Relaxed structures from a DFT study of Ti substituting for Si at the (112)[1-10] symmetric tilt grain boundary in C11b WSi2

They can include metastable forms and reference structures, such as a clean host or a free molecule. Learned potentials proposed many of the starting structures, and made any amorphous part.

A periodic cell (Si53TiW27), relaxed in r2SCAN:
81
Lattice="9.6348 0 0 0 9.6348 0 4.8174 4.8174 11.7056" pbc="T T T"
W 3.212 3.216 -0.001
W 6.419 3.216 -0.001
W 3.212 6.422 -0.001
W 6.419 6.422 -0.001
Si 1.618 1.622 1.268
Si 4.815 1.604 1.292
Si 8.013 1.621 1.268
Si 1.6 4.819 1.293
Si 4.815 4.819 1.29
Si 8.03 4.819 1.292
Si 1.618 8.016 1.267
Si 4.815 8.035 1.293
Si 8.012 8.017 1.268
Si 3.214 3.217 2.611
Si 6.417 3.217 2.611
Si 9.633 3.183 2.609
Si 3.214 6.42 2.611
Si 6.417 6.42 2.611
Si 9.633 6.455 2.609
Si 3.179 9.636 2.609
Si 6.452 9.636 2.609
Ti 9.633 9.636 2.6
W 1.628 1.631 3.937
W 4.815 1.604 3.9
W 8.003 1.631 3.937
W 4.816 4.819 3.904
W 8.03 4.819 3.9
W 11.236 4.819 3.9
W 1.628 8.006 3.937
W 4.816 8.033 3.9
W 8.003 8.007 3.937
Si 3.216 3.22 5.194
Si 6.415 3.22 5.193
Si 9.632 3.225 5.207
Si 3.216 6.418 5.194
Si 6.414 6.418 5.193
Si 9.633 6.414 5.207
Si 3.22 9.636 5.207
Si 6.409 9.637 5.207
Si 9.632 9.637 5.197
Si 4.816 4.819 6.518
Si 8.029 4.819 6.518
Si 11.237 4.819 6.518
Si 4.816 8.032 6.518
Si 8.026 8.029 6.526
Si 11.24 8.029 6.526
Si 4.816 11.24 6.518
Si 8.026 11.243 6.526
Si 11.241 11.244 6.526
W 6.421 3.213 7.804
W 12.844 3.213 7.804
W 6.421 6.425 7.804
W 9.633 6.425 7.81
W 12.845 6.425 7.804
W 6.421 9.636 7.81
W 9.633 9.636 7.798
W 12.844 9.636 7.81
W 9.633 12.848 7.81
Si 4.815 4.819 9.086
Si 8.026 4.819 9.092
Si 11.239 4.819 9.093
Si 4.815 8.03 9.093
Si 8.027 8.032 9.095
Si 11.238 8.031 9.095
Si 4.815 11.243 9.092
Si 8.027 11.242 9.095
Si 11.238 11.242 9.095
Si 6.427 6.43 10.407
Si 9.633 6.422 10.415
Si 12.839 6.43 10.408
Si 6.419 9.636 10.415
Si 9.633 9.636 10.411
Si 12.847 9.636 10.415
Si 6.427 12.842 10.407
Si 9.633 12.85 10.415
Si 12.839 12.842 10.407
W 4.816 4.819 11.676
W 8.039 4.819 11.695
W 11.226 4.819 11.695
W 4.815 8.043 11.695
W 4.816 11.23 11.695

A periodic cell (Si111TiW56), relaxed in r2SCAN with the first 20 atoms held:
168
Lattice="9.0838 0 0 4.5419 9.0292 0 0 0 28.2656" pbc="T T T"
W 1.135 0.499 0
W 5.677 0.499 0
W 5.677 5.014 0
W 10.219 5.014 0
Si 3.406 3.992 1.119
Si 7.948 3.992 1.119
Si 7.948 8.506 1.119
Si 12.49 8.506 1.119
Si 5.677 2.716 1.341
Si 10.219 2.716 1.341
Si 5.677 7.231 1.341
Si 10.219 7.231 1.341
Si 5.677 2.716 26.925
Si 10.219 2.716 26.925
Si 5.677 7.231 26.925
Si 10.219 7.231 26.925
Si 3.406 3.992 27.147
Si 7.948 3.992 27.147
Si 7.948 8.506 27.147
Si 12.49 8.506 27.147
W 3.406 1.678 2.21
W 7.948 1.678 2.21
W 3.406 6.192 2.209
W 7.948 6.192 2.209
Si 1.135 0.54 2.762
Si 5.677 0.54 2.759
Si 5.677 5.055 2.761
Si 10.219 5.054 2.76
Si 3.406 3.943 3.553
Si 7.948 3.943 3.553
Si 7.947 8.458 3.555
Si 12.49 8.458 3.555
W 5.677 2.807 4.093
W 10.219 2.806 4.095
W 5.677 7.321 4.093
W 10.219 7.321 4.095
Si 3.405 1.686 4.755
Si 7.948 1.686 4.755
Si 3.406 6.2 4.754
Si 7.948 6.2 4.754
Si 1.135 0.548 5.428
Si 5.677 0.545 5.416
Si 5.677 5.061 5.418
Si 10.219 5.06 5.417
W 3.405 3.946 6.099
W 7.948 3.946 6.099
W 7.947 8.462 6.1
W 12.49 8.462 6.1
Si 5.677 2.824 6.709
Si 10.218 2.825 6.713
Si 5.676 7.341 6.705
Si 10.218 7.34 6.713
Si 3.407 1.685 7.403
Si 7.946 1.685 7.403
Si 3.405 6.205 7.406
Si 7.948 6.205 7.406
W 1.135 0.569 8.04
W 5.676 0.566 8.016
W 5.676 5.08 8.016
W 10.218 5.08 8.022
Si 3.408 3.969 8.704
Si 7.945 3.969 8.704
Si 7.943 8.489 8.714
Si 12.493 8.489 8.714
Si 10.218 2.805 9.342
Si 5.676 7.346 9.306
Si 5.676 2.826 9.363
Si 10.218 7.34 9.361
W 3.403 1.707 10.023
W 7.95 1.707 10.023
W 3.407 6.228 10.018
W 7.945 6.228 10.018
Si 5.676 0.559 10.561
Si 5.676 5.093 10.582
Si 10.218 5.085 10.566
Si 1.134 0.592 10.733
Si 3.41 3.974 11.357
Si 7.941 3.974 11.357
Si 7.932 8.495 11.371
Si 12.504 8.495 11.371
W 5.676 2.825 11.895
W 10.218 2.873 11.901
W 5.676 7.285 11.873
W 10.218 7.345 11.909
Si 3.378 1.751 12.724
Si 7.974 1.751 12.724
Si 3.366 6.285 12.768
Si 7.986 6.284 12.768
Si 5.676 0.53 12.988
Si 5.676 5.007 13.008
Si 10.218 5.044 13.008
Ti 1.133 1.427 14.132
W 3.371 4.01 14.133
W 7.981 4.009 14.133
Si 5.676 7.939 14.133
W 8.081 8.504 14.133
W 12.355 8.504 14.133
Si 5.676 0.531 15.278
Si 5.676 5.007 15.258
Si 10.218 5.044 15.258
Si 3.378 1.751 15.541
Si 7.974 1.751 15.542
Si 3.366 6.285 15.497
Si 7.986 6.284 15.497
W 5.676 2.825 16.37
W 10.218 2.873 16.364
W 5.676 7.284 16.393
W 10.218 7.345 16.357
Si 3.41 3.974 16.909
Si 7.941 3.974 16.909
Si 7.932 8.495 16.895
Si 12.504 8.495 16.895
Si 1.134 0.591 17.533
Si 5.676 0.559 17.705
Si 5.676 5.093 17.684
Si 10.218 5.085 17.7
W 3.402 1.707 18.242
W 7.95 1.707 18.242
W 3.407 6.228 18.248
W 7.945 6.228 18.248
Si 5.676 2.826 18.902
Si 10.218 2.805 18.924
Si 10.218 7.34 18.905
Si 5.676 7.346 18.959
Si 3.408 3.969 19.562
Si 7.944 3.969 19.562
Si 7.943 8.489 19.551
Si 12.493 8.489 19.551
W 1.134 0.569 20.226
W 5.676 0.566 20.25
W 5.676 5.08 20.25
W 10.218 5.08 20.243
Si 3.407 1.685 20.863
Si 7.946 1.685 20.863
Si 3.405 6.205 20.86
Si 7.948 6.205 20.859
Si 5.676 2.824 21.557
Si 10.218 2.825 21.552
Si 5.676 7.341 21.561
Si 10.218 7.34 21.552
W 3.405 3.946 22.166
W 7.948 3.946 22.166
W 7.947 8.462 22.166
W 12.49 8.462 22.166
Si 1.135 0.548 22.837
Si 5.677 0.545 22.849
Si 5.677 5.061 22.848
Si 10.219 5.06 22.849
Si 3.405 1.686 23.511
Si 7.948 1.686 23.511
Si 3.405 6.2 23.512
Si 7.948 6.2 23.512
W 5.677 2.807 24.172
W 10.219 2.806 24.17
W 5.677 7.321 24.172
W 10.219 7.321 24.171
Si 3.406 3.942 24.712
Si 7.948 3.942 24.712
Si 7.947 8.458 24.711
Si 12.49 8.458 24.711
Si 1.135 0.541 25.503
Si 5.677 0.54 25.506
Si 5.677 5.055 25.505
Si 10.219 5.054 25.505
W 3.406 1.678 26.056
W 7.948 1.678 26.056
W 3.406 6.192 26.056
W 7.949 6.192 26.057

A periodic cell (Si111TiW56), relaxed in r2SCAN with the first 20 atoms held:
168
Lattice="9.0838 0 0 4.5419 9.0292 0 0 0 28.2656" pbc="T T T"
W 1.135 0.499 0
W 5.677 0.499 0
W 5.677 5.014 0
W 10.219 5.014 0
Si 3.406 3.992 1.119
Si 7.948 3.992 1.119
Si 7.948 8.506 1.119
Si 12.49 8.506 1.119
Si 5.677 2.716 1.341
Si 10.219 2.716 1.341
Si 5.677 7.231 1.341
Si 10.219 7.231 1.341
Si 5.677 2.716 26.925
Si 10.219 2.716 26.925
Si 5.677 7.231 26.925
Si 10.219 7.231 26.925
Si 3.406 3.992 27.147
Si 7.948 3.992 27.147
Si 7.948 8.506 27.147
Si 12.49 8.506 27.147
W 3.406 1.678 2.209
W 7.948 1.678 2.208
W 3.406 6.192 2.208
W 7.948 6.192 2.209
Si 1.135 0.539 2.76
Si 5.677 0.539 2.76
Si 5.677 5.054 2.759
Si 10.219 5.054 2.759
Si 3.406 3.943 3.556
Si 7.948 3.943 3.553
Si 7.948 8.458 3.554
Si 12.489 8.458 3.553
W 5.676 2.806 4.094
W 10.219 2.806 4.094
W 5.677 7.322 4.092
W 10.219 7.322 4.092
Si 3.406 1.685 4.755
Si 7.948 1.685 4.755
Si 3.406 6.201 4.753
Si 7.948 6.201 4.755
Si 1.136 0.546 5.417
Si 5.675 0.546 5.417
Si 5.678 5.059 5.413
Si 10.217 5.059 5.414
W 3.406 3.946 6.103
W 7.947 3.942 6.096
W 7.947 8.462 6.098
W 12.489 8.461 6.101
Si 5.675 2.824 6.715
Si 10.22 2.824 6.715
Si 5.678 7.342 6.711
Si 10.217 7.342 6.711
Si 3.405 1.694 7.412
Si 7.947 1.686 7.407
Si 3.406 6.193 7.388
Si 7.947 6.201 7.405
W 1.137 0.564 8.02
W 5.674 0.564 8.02
W 5.682 5.083 8.007
W 10.212 5.083 8.007
Si 3.405 3.973 8.746
Si 7.947 3.958 8.698
Si 7.947 8.488 8.706
Si 12.489 8.484 8.699
Si 5.659 2.826 9.378
Si 10.235 2.826 9.378
Si 5.682 7.343 9.367
Si 10.212 7.343 9.367
W 3.405 1.686 10.037
W 7.947 1.701 10.018
W 3.405 6.225 10.008
W 7.947 6.211 10.031
Si 5.684 5.072 10.546
Si 10.211 5.072 10.546
Si 1.125 0.558 10.575
Si 5.686 0.558 10.575
Si 7.947 3.978 11.367
Si 7.947 8.48 11.37
Si 12.489 8.486 11.36
Ti 3.405 4.064 11.535
W 5.726 2.796 11.929
W 10.168 2.796 11.929
W 5.688 7.345 11.92
W 10.206 7.345 11.92
Si 3.406 1.789 12.779
Si 7.947 1.789 12.8
Si 7.947 6.301 12.795
Si 3.405 6.355 12.844
Si 1.131 0.499 13.019
Si 5.679 0.499 13.019
Si 5.647 5.023 13
Si 10.248 5.023 13
W 7.947 4.008 14.138
W 7.947 8.532 14.139
W 12.489 8.521 14.158
W 3.405 4.012 14.254
Si 5.682 5.037 15.25
Si 10.212 5.037 15.25
Si 1.135 0.521 15.262
Si 5.676 0.521 15.262
Si 3.406 1.78 15.51
Si 7.947 1.797 15.486
Si 3.405 6.307 15.516
Si 7.947 6.307 15.476
W 5.675 2.833 16.358
W 10.22 2.833 16.358
W 5.679 7.351 16.358
W 10.215 7.351 16.358
Si 3.405 3.972 16.924
Si 7.947 3.971 16.901
Si 7.947 8.481 16.911
Si 12.489 8.487 16.912
Si 1.133 0.569 17.7
Si 5.677 0.569 17.7
Si 5.677 5.085 17.695
Si 10.218 5.085 17.696
W 3.405 1.704 18.244
W 7.947 1.706 18.242
W 7.947 6.22 18.239
W 3.405 6.222 18.252
Si 5.676 2.827 18.902
Si 10.218 2.827 18.902
Si 5.677 7.341 18.903
Si 10.218 7.341 18.903
Si 3.406 3.966 19.568
Si 7.947 3.966 19.563
Si 7.947 8.48 19.566
Si 12.489 8.482 19.566
W 1.135 0.567 20.247
W 5.676 0.567 20.247
W 5.677 5.08 20.246
W 10.218 5.08 20.246
Si 3.406 1.686 20.862
Si 7.948 1.687 20.859
Si 3.406 6.202 20.862
Si 7.948 6.201 20.858
Si 5.677 2.825 21.554
Si 10.218 2.825 21.554
Si 5.677 7.34 21.554
Si 10.218 7.34 21.554
W 3.406 3.946 22.168
W 7.948 3.946 22.167
W 7.948 8.46 22.167
W 12.49 8.461 22.168
Si 1.135 0.545 22.849
Si 5.677 0.546 22.849
Si 5.677 5.06 22.848
Si 10.219 5.06 22.848
Si 3.406 1.686 23.512
Si 7.948 1.686 23.511
Si 3.406 6.2 23.512
Si 7.948 6.2 23.511
W 5.677 2.806 24.172
W 10.219 2.806 24.172
W 5.677 7.321 24.172
W 10.219 7.321 24.172
Si 3.406 3.942 24.713
Si 7.948 3.943 24.712
Si 7.948 8.457 24.712
Si 12.49 8.457 24.712
Si 1.135 0.54 25.506
Si 5.677 0.54 25.506
Si 5.677 5.055 25.506
Si 10.219 5.055 25.506
W 3.406 1.677 26.057
W 7.948 1.677 26.057
W 3.406 6.192 26.057
W 7.948 6.192 26.057

A periodic cell (Si111TiW56), relaxed in r2SCAN with the first 20 atoms held:
168
Lattice="9.0838 0 0 4.5419 9.0292 0 0 0 28.2656" pbc="T T T"
W 1.135 0.499 0
W 5.677 0.499 0
W 5.677 5.014 0
W 10.219 5.014 0
Si 3.406 3.992 1.119
Si 7.948 3.992 1.119
Si 7.948 8.506 1.119
Si 12.49 8.506 1.119
Si 5.677 2.716 1.341
Si 10.219 2.716 1.341
Si 5.677 7.231 1.341
Si 10.219 7.231 1.341
Si 5.677 2.716 26.925
Si 10.219 2.716 26.925
Si 5.677 7.231 26.925
Si 10.219 7.231 26.925
Si 3.406 3.992 27.147
Si 7.948 3.992 27.147
Si 7.948 8.506 27.147
Si 12.49 8.506 27.147
W 3.406 1.677 2.209
W 7.948 1.677 2.209
W 3.406 6.191 2.21
W 7.948 6.191 2.21
Si 1.135 0.539 2.759
Si 5.677 0.539 2.759
Si 5.677 5.054 2.76
Si 10.219 5.054 2.76
Si 3.406 3.942 3.554
Si 7.948 3.942 3.553
Si 7.948 8.456 3.553
Si 12.49 8.456 3.554
W 5.677 2.805 4.095
W 10.219 2.805 4.095
W 5.677 7.32 4.094
W 10.219 7.32 4.094
Si 3.406 1.684 4.753
Si 7.948 1.684 4.754
Si 3.406 6.199 4.755
Si 7.948 6.199 4.754
Si 1.135 0.544 5.418
Si 5.676 0.544 5.418
Si 5.677 5.058 5.417
Si 10.218 5.058 5.417
W 3.405 3.945 6.099
W 7.947 3.945 6.099
W 7.947 8.457 6.098
W 12.489 8.459 6.099
Si 5.677 2.823 6.711
Si 10.218 2.823 6.711
Si 5.677 7.338 6.711
Si 10.218 7.338 6.711
Si 3.405 1.679 7.402
Si 7.947 1.685 7.406
Si 3.405 6.2 7.407
Si 7.947 6.198 7.406
W 1.133 0.562 8.021
W 5.677 0.562 8.021
W 5.676 5.081 8.021
W 10.218 5.081 8.021
Si 3.405 3.964 8.7
Si 7.947 3.965 8.702
Si 7.947 8.475 8.702
Si 12.489 8.476 8.699
Si 5.681 2.826 9.355
Si 10.213 2.826 9.355
Si 5.674 7.339 9.363
Si 10.22 7.339 9.363
W 3.405 1.706 9.999
W 7.947 1.697 10.014
W 3.405 6.202 10.027
W 7.947 6.221 10.028
Si 1.15 0.572 10.579
Si 5.66 0.572 10.579
Si 5.672 5.082 10.573
Si 10.221 5.082 10.573
Si 7.947 3.968 11.346
Si 12.489 8.479 11.335
Si 3.405 3.962 11.392
Si 7.946 8.467 11.389
W 5.708 2.85 11.916
W 10.185 2.85 11.916
W 5.659 7.335 11.905
W 10.235 7.335 11.905
Ti 3.404 1.745 12.79
Si 7.947 1.802 12.782
Si 3.405 6.311 12.789
Si 7.947 6.298 12.784
Si 1.071 0.497 13.007
Si 5.738 0.497 13.007
Si 5.681 5.049 13.016
Si 10.212 5.05 13.017
W 7.947 4.016 14.131
W 12.489 8.542 14.114
W 3.405 4.055 14.166
W 7.947 8.497 14.154
Si 1.155 0.528 15.263
Si 5.657 0.528 15.263
Si 5.686 5.043 15.262
Si 10.209 5.043 15.262
Si 3.406 1.809 15.508
Si 7.947 1.803 15.482
Si 3.406 6.323 15.486
Si 7.947 6.312 15.492
W 5.684 2.84 16.362
W 10.211 2.84 16.362
W 5.677 7.357 16.358
W 10.218 7.357 16.358
Si 3.405 3.985 16.903
Si 7.947 3.98 16.907
Si 7.947 8.491 16.917
Si 12.489 8.496 16.9
Si 1.13 0.572 17.703
Si 5.681 0.572 17.703
Si 5.676 5.093 17.699
Si 10.219 5.093 17.699
W 3.406 1.713 18.24
W 7.947 1.708 18.239
W 3.406 6.228 18.244
W 7.947 6.224 18.245
Si 5.678 2.833 18.902
Si 10.217 2.833 18.902
Si 5.676 7.346 18.904
Si 10.219 7.346 18.904
Si 3.406 3.973 19.563
Si 7.947 3.971 19.564
Si 7.948 8.487 19.566
Si 12.489 8.485 19.564
W 1.136 0.571 20.247
W 5.676 0.571 20.247
W 5.677 5.085 20.247
W 10.218 5.085 20.247
Si 3.406 1.692 20.86
Si 7.948 1.69 20.859
Si 3.406 6.206 20.859
Si 7.948 6.205 20.86
Si 5.677 2.829 21.554
Si 10.219 2.829 21.554
Si 5.677 7.343 21.554
Si 10.218 7.343 21.554
W 3.406 3.949 22.167
W 7.948 3.949 22.166
W 7.948 8.464 22.167
W 12.49 8.464 22.167
Si 1.135 0.548 22.849
Si 5.677 0.548 22.849
Si 5.677 5.063 22.849
Si 10.219 5.063 22.849
Si 3.406 1.688 23.511
Si 7.948 1.688 23.511
Si 3.406 6.203 23.511
Si 7.948 6.203 23.511
W 5.677 2.808 24.172
W 10.219 2.808 24.172
W 5.677 7.323 24.172
W 10.219 7.323 24.172
Si 3.406 3.944 24.712
Si 7.948 3.944 24.712
Si 7.948 8.459 24.712
Si 12.49 8.459 24.712
Si 1.135 0.541 25.506
Si 5.677 0.541 25.506
Si 5.677 5.056 25.506
Si 10.219 5.056 25.506
W 3.406 1.678 26.057
W 7.948 1.678 26.056
W 3.406 6.193 26.057
W 7.948 6.193 26.057

A periodic cell (Si111TiW56), relaxed in r2SCAN with the first 20 atoms held:
168
Lattice="9.0838 0 0 4.5419 9.0292 0 0 0 28.2656" pbc="T T T"
W 1.135 0.499 0
W 5.677 0.499 0
W 5.677 5.014 0
W 10.219 5.014 0
Si 3.406 3.992 1.119
Si 7.948 3.992 1.119
Si 7.948 8.506 1.119
Si 12.49 8.506 1.119
Si 5.677 2.716 1.341
Si 10.219 2.716 1.341
Si 5.677 7.231 1.341
Si 10.219 7.231 1.341
Si 5.677 2.716 26.925
Si 10.219 2.716 26.925
Si 5.677 7.231 26.925
Si 10.219 7.231 26.925
Si 3.406 3.992 27.147
Si 7.948 3.992 27.147
Si 7.948 8.506 27.147
Si 12.49 8.506 27.147
W 3.407 1.678 2.209
W 7.947 1.678 2.209
W 3.405 6.194 2.211
W 7.949 6.194 2.211
Si 1.135 0.541 2.752
Si 5.677 0.541 2.76
Si 5.677 5.055 2.757
Si 10.219 5.058 2.76
Si 3.406 3.946 3.553
Si 7.947 3.946 3.553
Si 7.948 8.461 3.557
Si 12.489 8.461 3.557
W 5.677 2.808 4.095
W 10.219 2.81 4.09
W 5.677 7.322 4.089
W 10.219 7.326 4.098
Si 3.408 1.691 4.755
Si 7.946 1.691 4.755
Si 3.406 6.205 4.756
Si 7.948 6.205 4.756
Si 1.135 0.547 5.394
Si 5.677 0.546 5.425
Si 5.677 5.062 5.417
Si 10.219 5.068 5.42
W 3.411 3.956 6.098
W 7.943 3.956 6.098
W 7.948 8.463 6.109
W 12.489 8.463 6.109
Si 5.676 2.823 6.709
Si 10.219 2.842 6.703
Si 5.677 7.333 6.701
Si 10.219 7.343 6.722
Si 3.417 1.701 7.396
Si 7.936 1.701 7.396
Si 3.401 6.208 7.414
Si 7.952 6.208 7.414
W 1.135 0.584 7.94
W 5.676 0.566 8.031
W 5.676 5.081 8.023
W 10.218 5.076 8.023
Si 3.4 3.972 8.706
Si 7.953 3.972 8.706
Si 7.923 8.496 8.739
Si 12.514 8.496 8.739
Si 5.676 7.247 9.342
Si 5.676 2.824 9.377
Si 10.218 2.822 9.381
Si 10.218 7.344 9.378
W 3.433 1.734 10.018
W 7.92 1.734 10.019
W 3.388 6.206 10.038
W 7.964 6.206 10.038
Ti 1.135 0.472 10.484
Si 5.676 0.561 10.584
Si 5.676 5.068 10.596
Si 10.218 5.071 10.576
Si 3.406 3.973 11.375
Si 7.947 3.973 11.375
Si 7.949 8.48 11.425
Si 12.487 8.48 11.424
W 5.676 2.82 11.932
W 10.218 2.839 11.936
W 10.218 7.345 11.93
W 5.676 7.312 11.962
Si 3.392 1.785 12.803
Si 7.96 1.786 12.803
Si 3.397 6.296 12.815
Si 7.956 6.296 12.815
Si 1.134 0.504 13.012
Si 5.676 0.517 13.027
Si 5.676 5.007 13.031
Si 10.218 5.024 13.02
W 3.404 4.003 14.149
W 7.947 4.003 14.149
W 7.954 8.518 14.174
W 12.481 8.518 14.174
Si 1.134 0.513 15.254
Si 5.676 0.512 15.266
Si 5.676 5.031 15.267
Si 10.218 5.026 15.262
Si 3.406 1.786 15.491
Si 7.946 1.786 15.491
Si 3.403 6.297 15.494
Si 7.949 6.297 15.494
W 5.676 2.827 16.358
W 10.218 2.825 16.356
W 5.676 7.342 16.358
W 10.218 7.339 16.36
Si 3.405 3.964 16.907
Si 7.946 3.964 16.907
Si 7.948 8.48 16.91
Si 12.488 8.48 16.91
Si 1.134 0.563 17.696
Si 5.676 0.562 17.7
Si 5.676 5.077 17.702
Si 10.218 5.076 17.699
W 3.405 1.7 18.244
W 7.947 1.7 18.244
W 3.405 6.214 18.244
W 7.947 6.214 18.244
Si 5.676 2.82 18.903
Si 10.218 2.82 18.902
Si 5.676 7.336 18.902
Si 10.218 7.335 18.904
Si 3.405 3.961 19.565
Si 7.947 3.961 19.565
Si 7.947 8.476 19.565
Si 12.489 8.476 19.565
W 1.135 0.561 20.247
W 5.676 0.561 20.248
W 5.676 5.076 20.248
W 10.218 5.076 20.247
Si 3.405 1.683 20.86
Si 7.947 1.683 20.86
Si 3.406 6.197 20.86
Si 7.947 6.197 20.86
Si 5.676 2.821 21.554
Si 10.218 2.821 21.554
Si 5.676 7.336 21.554
Si 10.218 7.335 21.554
W 3.406 3.942 22.167
W 7.947 3.942 22.167
W 7.948 8.457 22.167
W 12.489 8.457 22.167
Si 1.135 0.542 22.848
Si 5.677 0.542 22.849
Si 5.677 5.057 22.849
Si 10.219 5.057 22.849
Si 3.406 1.683 23.511
Si 7.948 1.683 23.511
Si 3.406 6.198 23.511
Si 7.948 6.198 23.511
W 5.677 2.804 24.172
W 10.219 2.804 24.172
W 5.677 7.319 24.172
W 10.219 7.319 24.172
Si 3.406 3.941 24.712
Si 7.948 3.941 24.712
Si 7.948 8.455 24.712
Si 12.49 8.455 24.712
Si 1.135 0.539 25.505
Si 5.677 0.539 25.506
Si 5.677 5.053 25.505
Si 10.219 5.053 25.506
W 3.406 1.677 26.057
W 7.948 1.677 26.057
W 3.406 6.191 26.057
W 7.948 6.191 26.057

A slab (Si111TiW56), relaxed in r2SCAN with the first 20 atoms held:
168
Lattice="9.0838 0 0 4.5419 9.0292 0 0 0 40.47" pbc="T T F"
Si 5.676 2.762 17.906
Si 10.218 2.762 17.906
Si 5.676 7.276 17.906
Si 10.218 7.276 17.906
Si 3.405 4.038 18.129
Si 7.947 4.038 18.129
Si 7.947 8.552 18.129
Si 12.489 8.552 18.129
W 1.134 0.542 19.252
W 5.676 0.542 19.252
W 5.676 5.057 19.252
W 10.218 5.057 19.252
Si 3.405 4.036 20.371
Si 7.947 4.036 20.371
Si 7.947 8.551 20.371
Si 12.489 8.551 20.371
Si 5.676 2.761 20.596
Si 10.218 2.761 20.596
Si 5.676 7.275 20.596
Si 10.218 7.275 20.596
Si 3.405 2.213 6.501
Si 7.947 2.213 6.501
Si 3.405 6.727 6.501
Si 7.947 6.727 6.501
W 5.676 2.812 7.374
W 10.218 2.812 7.374
W 5.676 7.327 7.374
W 10.218 7.327 7.374
Si 3.405 4.01 7.985
Si 7.947 4.01 7.985
Si 7.947 8.525 7.985
Si 12.489 8.525 7.985
Si 1.134 0.6 8.485
Si 5.676 0.6 8.485
Si 5.676 5.115 8.485
Si 10.218 5.115 8.485
W 3.405 1.739 9.262
W 7.947 1.739 9.262
W 3.405 6.254 9.262
W 7.947 6.254 9.262
Si 5.676 2.852 9.885
Si 10.218 2.852 9.885
Si 5.676 7.367 9.885
Si 10.218 7.367 9.885
Si 3.405 3.995 10.536
Si 7.947 3.995 10.536
Si 7.947 8.51 10.536
Si 12.489 8.51 10.536
W 1.134 0.604 11.209
W 5.676 0.604 11.209
W 5.676 5.119 11.209
W 10.218 5.119 11.209
Si 3.405 1.728 11.841
Si 7.947 1.728 11.841
Si 3.405 6.243 11.841
Si 7.947 6.243 11.841
Si 5.676 2.861 12.528
Si 10.218 2.861 12.528
Si 5.676 7.376 12.528
Si 10.218 7.376 12.528
W 3.405 3.992 13.15
W 7.947 3.992 13.15
W 7.947 8.507 13.15
W 12.489 8.507 13.15
Si 1.134 0.593 13.814
Si 5.676 0.593 13.814
Si 5.676 5.107 13.814
Si 10.218 5.107 13.814
Si 3.405 1.728 14.492
Si 7.947 1.728 14.492
Si 3.405 6.242 14.491
Si 7.947 6.242 14.491
W 5.676 7.368 15.15
W 10.218 7.368 15.15
W 5.676 2.853 15.15
W 10.218 2.853 15.15
Si 3.405 3.988 15.692
Si 7.947 3.988 15.692
Si 7.947 8.503 15.692
Si 12.489 8.503 15.692
Si 1.134 0.586 16.48
Si 5.676 0.586 16.48
Si 5.676 5.101 16.48
Si 10.218 5.101 16.48
W 3.405 1.722 17.039
W 7.947 1.722 17.039
W 3.405 6.237 17.039
W 7.947 6.237 17.039
W 3.405 1.72 21.463
W 7.947 1.72 21.463
W 3.405 6.235 21.463
W 7.947 6.235 21.463
Si 1.134 0.584 22.02
Si 5.676 0.584 22.018
Si 5.676 5.099 22.019
Si 10.218 5.098 22.017
Si 3.405 3.986 22.808
Si 7.946 3.986 22.808
Si 7.945 8.5 22.809
Si 12.489 8.5 22.809
W 10.217 2.85 23.351
W 5.675 2.85 23.351
W 5.675 7.365 23.353
W 10.217 7.364 23.351
Si 3.404 1.728 24.009
Si 7.946 1.728 24.009
Si 3.404 6.242 24.01
Si 7.946 6.242 24.01
Si 1.133 0.591 24.692
Si 5.675 0.59 24.683
Si 5.675 5.106 24.685
Si 10.216 5.104 24.68
W 3.404 3.991 25.353
W 7.945 3.991 25.353
W 7.946 8.504 25.355
W 12.487 8.504 25.355
Si 5.674 2.868 25.977
Si 10.216 2.865 25.974
Si 5.675 7.38 25.979
Si 10.216 7.381 25.974
Si 3.404 1.726 26.654
Si 7.945 1.726 26.654
Si 3.407 6.245 26.659
Si 7.941 6.245 26.659
W 1.133 0.61 27.297
W 5.674 0.609 27.292
W 5.674 5.127 27.298
W 10.216 5.122 27.291
Si 3.405 3.998 27.955
Si 7.943 3.998 27.955
Si 7.938 8.515 27.966
Si 12.494 8.515 27.966
Si 10.216 2.839 28.602
Si 5.674 2.86 28.625
Si 5.674 7.386 28.633
Si 10.216 7.374 28.615
W 3.404 1.737 29.251
W 7.944 1.737 29.251
W 3.406 6.249 29.257
W 7.942 6.25 29.258
Si 5.674 0.602 29.919
Si 5.674 5.136 29.948
Si 10.216 5.129 29.894
Si 1.132 0.638 30.069
Si 3.421 3.987 30.583
Si 7.926 3.987 30.583
Si 7.925 8.496 30.593
Si 12.506 8.496 30.593
W 5.674 2.845 31.208
W 10.216 2.898 31.177
W 5.674 7.383 31.224
W 10.216 7.368 31.194
Si 3.389 1.687 31.927
Si 7.958 1.687 31.926
Si 3.396 6.226 31.981
Si 7.952 6.226 31.981
Si 10.215 5.154 32.443
Si 5.673 0.599 32.478
Si 5.674 5.167 32.543
Ti 1.131 1.091 33.095
W 3.394 3.923 33.081
W 7.952 3.923 33.081
W 7.963 8.434 33.094
W 12.467 8.435 33.093
Si 5.673 7.709 33.831
Si 5.673 3.326 33.952
Si 10.215 7.852 33.989
Si 10.215 3.536 34.095
